Relaxed structures: I41md NbAs(001) on Fm-3m MnS(100)

9 cells of NbAs(001) on 4 of MnS(100), with [100] along [001]; the film is strained by −0.5% and −0.9% in the plane and +0.8% along its normal. The learned potential PET-MAD placed the film on the substrate, for up to three pairs of terminations. DFT then relaxed up to 6 Å on each side of the interface, with the rest of the substrate held and the rest of the film rigid, and the same atoms of each slab alone.

The interface (36 As, 56 Mn, 36 Nb and 56 S atoms), relaxed in r2SCAN+rVV10:
184
Lattice="7.2921 7.261 0 -7.2921 7.261 0 0 0 40.96" pbc="T T F"
S -1.824 5.382 6.607
S 1.822 5.382 6.607
S -5.47 9.01 6.607
S -1.824 9.01 6.607
S 1.822 9.01 6.607
S 5.468 9.01 6.607
S -1.824 12.643 6.607
S 1.822 12.643 6.607
Mn -0.002 3.568 6.794
Mn -3.648 7.199 6.792
Mn -0.002 7.199 6.792
Mn 3.644 7.199 6.792
Mn -3.648 10.829 6.794
Mn -0.002 10.829 6.794
Mn 3.644 10.829 6.794
Mn -0.002 14.46 6.792
Mn -1.824 5.384 9.226
Mn 1.822 5.384 9.226
Mn -5.47 9.015 9.226
Mn -1.824 9.015 9.226
Mn 1.822 9.015 9.226
Mn 5.468 9.015 9.226
Mn -1.824 12.645 9.226
Mn 1.822 12.645 9.226
S 0 3.567 9.31
S -3.646 7.198 9.308
S 0 7.198 9.308
S 3.646 7.198 9.308
S -3.647 10.828 9.31
S 0 10.828 9.31
S 3.646 10.828 9.31
S 0 14.459 9.308
Mn 0 3.568 11.883
S -1.823 5.383 11.883
S 1.823 5.383 11.883
Mn -3.646 7.199 11.883
Mn 0 7.199 11.883
Mn 3.646 7.199 11.883
S -5.469 9.014 11.883
S -1.823 9.014 11.883
S 1.823 9.014 11.883
S 5.469 9.014 11.883
Mn -3.646 10.829 11.883
Mn 0 10.829 11.883
Mn 3.646 10.829 11.883
S -1.823 12.644 11.883
S 1.823 12.644 11.883
Mn 0 14.46 11.883
S 0 3.584 14.455
Mn -1.823 5.399 14.455
Mn 1.823 5.399 14.455
S -3.646 7.214 14.455
S 0 7.214 14.455
S 3.646 7.214 14.455
Mn -5.469 9.029 14.455
Mn -1.823 9.03 14.455
Mn 1.823 9.029 14.455
Mn 5.469 9.029 14.455
S -3.646 10.845 14.455
S 0 10.845 14.455
S 3.646 10.845 14.455
Mn -1.823 12.66 14.455
Mn 1.823 12.66 14.455
S 0 14.475 14.455
Mn 0 3.599 17.028
S -1.823 5.415 17.028
S 1.823 5.415 17.028
Mn -3.646 7.23 17.028
Mn 0 7.23 17.028
Mn 3.646 7.23 17.028
S -5.469 9.045 17.028
S -1.823 9.045 17.028
S 1.823 9.045 17.028
S 5.469 9.045 17.028
Mn -3.646 10.86 17.028
Mn 0 10.86 17.028
Mn 3.646 10.86 17.028
S -1.823 12.676 17.028
S 1.823 12.676 17.028
Mn 0 14.491 17.028
S -0.02 7.2 19.54
S -0.006 14.463 19.549
Mn -1.859 5.339 19.58
Mn 1.817 5.373 19.59
S -3.701 7.196 19.565
S 3.666 7.223 19.624
Mn -1.86 9.039 19.599
Mn 1.796 8.985 19.642
S -3.651 10.847 19.613
S 0.003 10.854 19.647
S -0.015 3.549 19.657
Mn -5.497 9.014 19.73
Mn 5.488 9.005 19.742
S 3.589 10.788 19.696
Mn -1.822 12.649 19.691
Mn 1.802 12.644 19.657
Mn 0.008 0.012 22.027
Mn -0.157 7.089 21.99
Mn -3.609 7.27 22.015
S -1.931 5.44 22.093
S 1.879 5.42 22.11
Mn 3.514 7.352 22.1
S -1.905 9.035 22.106
Mn -0.065 10.679 22.144
Mn -3.612 10.905 22.135
Mn -0.037 3.935 22.202
Mn 3.506 10.913 22.209
S 1.57 8.844 22.375
S 5.588 8.936 22.37
S -5.532 8.982 22.38
S -1.727 12.756 22.38
S 1.708 12.797 22.378
Nb 0.038 2.354 24.389
Nb -4.886 7.246 24.407
Nb 4.985 7.239 24.389
Nb 0.033 12.171 24.41
Nb -2.406 4.805 24.506
Nb 2.462 4.824 24.507
Nb -2.378 9.677 24.493
Nb 0.143 7.345 24.596
Nb 2.479 9.673 24.584
As 0.039 4.815 25.373
As -2.402 7.244 25.369
As 2.581 7.221 25.434
As -7.247 7.258 25.442
As -4.804 9.681 25.45
As 0.019 9.781 25.438
As -2.39 2.414 25.458
As -4.809 4.83 25.455
As -2.408 12.08 25.459
Nb -1.158 3.627 27.395
Nb 1.267 6.027 27.392
Nb -3.594 6.053 27.393
Nb -6.031 8.468 27.411
Nb -1.187 8.469 27.39
Nb 3.7 8.462 27.421
Nb -3.605 10.882 27.432
Nb 1.261 10.894 27.42
Nb -1.174 13.3 27.415
As -1.167 1.206 28.402
As -3.594 3.631 28.395
As 1.257 3.624 28.397
As -6.028 6.049 28.401
As -1.166 6.048 28.385
As 3.689 6.041 28.405
As -3.602 8.459 28.396
As 1.253 8.456 28.385
As -1.174 10.88 28.402
Nb -2.385 2.413 30.365
Nb -4.816 4.834 30.365
Nb 0.046 4.833 30.365
Nb -7.246 7.254 30.365
Nb -2.385 7.254 30.365
Nb 2.476 7.254 30.365
Nb -4.816 9.674 30.365
Nb 0.046 9.674 30.365
Nb -2.385 12.094 30.365
As 0.046 2.413 31.35
As -2.385 4.834 31.35
As 2.476 4.834 31.35
As -4.816 7.254 31.35
As 0.046 7.254 31.35
As 4.907 7.254 31.35
As -2.385 9.674 31.35
As 2.476 9.674 31.35
As 0.046 12.095 31.35
Nb -1.171 1.211 33.35
Nb -3.602 3.631 33.35
Nb 1.26 3.631 33.35
Nb -6.032 6.052 33.35
Nb -1.171 6.051 33.35
Nb 3.69 6.051 33.35
Nb -3.602 8.472 33.35
Nb 1.26 8.472 33.35
Nb -1.171 10.892 33.35
As -1.173 3.63 34.292
As -3.604 6.05 34.292
As 1.257 6.05 34.292
As -6.035 8.47 34.292
As -1.173 8.47 34.292
As 3.688 8.47 34.292
As -3.604 10.89 34.292
As 1.257 10.89 34.292
As -1.173 13.311 34.292

The strained slab of I41md NbAs(001) alone (36 As and 36 Nb atoms), relaxed in r2SCAN+rVV10:
72
Lattice="7.2921 7.261 0 -7.2921 7.261 0 0 0 23.04" pbc="T T F"
Nb -2.438 4.81 6.589
Nb -0.007 7.231 6.59
Nb 2.422 9.65 6.589
Nb -4.78 7.143 6.841
Nb -2.351 9.561 6.838
Nb 0.081 11.983 6.837
Nb -0.057 2.438 6.864
Nb 2.375 4.86 6.862
Nb 4.806 7.279 6.865
As -4.849 9.632 7.183
As -2.417 12.05 7.182
As 0.013 14.471 7.185
As -0.077 4.881 7.548
As 2.353 7.301 7.55
As 4.783 9.722 7.548
As -2.348 7.141 7.579
As 0.081 9.562 7.579
As 2.512 11.981 7.578
Nb -6.073 8.43 9.352
Nb -3.643 10.85 9.352
Nb -1.212 13.271 9.352
Nb -1.219 3.595 9.515
Nb -3.634 6.001 9.529
Nb 1.212 6.016 9.515
Nb -1.203 8.421 9.53
Nb 3.643 8.436 9.515
Nb 1.228 10.842 9.53
As 1.236 3.57 10.45
As -1.209 6.006 10.501
As 3.667 5.99 10.451
As -3.661 8.449 10.452
As 1.222 8.426 10.501
As 6.098 8.411 10.45
As 3.652 10.847 10.501
As -1.231 10.87 10.452
As 1.2 13.29 10.452
Nb 0.005 4.798 12.443
Nb -2.426 7.218 12.443
Nb 2.435 7.218 12.443
Nb -4.857 9.639 12.443
Nb 0.005 9.639 12.443
Nb 4.866 9.639 12.443
Nb -2.426 12.059 12.443
Nb 2.435 12.059 12.443
Nb 0.005 14.479 12.443
As 0.005 2.378 13.428
As -2.426 4.798 13.428
As 2.435 4.798 13.428
As -4.857 7.219 13.428
As 0.005 7.219 13.428
As 4.866 7.219 13.428
As -2.426 9.639 13.428
As 2.435 9.639 13.428
As 0.005 12.059 13.428
Nb 1.219 3.596 15.428
Nb -1.212 6.016 15.428
Nb 3.649 6.016 15.428
Nb -3.643 8.436 15.428
Nb 1.219 8.436 15.428
Nb 6.08 8.436 15.428
Nb -1.212 10.857 15.428
Nb 3.649 10.857 15.428
Nb 1.219 13.277 15.428
As -1.214 3.594 16.37
As -3.645 6.014 16.37
As 1.216 6.014 16.37
As -6.076 8.435 16.37
As -1.214 8.435 16.37
As 3.647 8.435 16.37
As -3.645 10.855 16.37
As 1.216 10.855 16.37
As -1.214 13.275 16.37
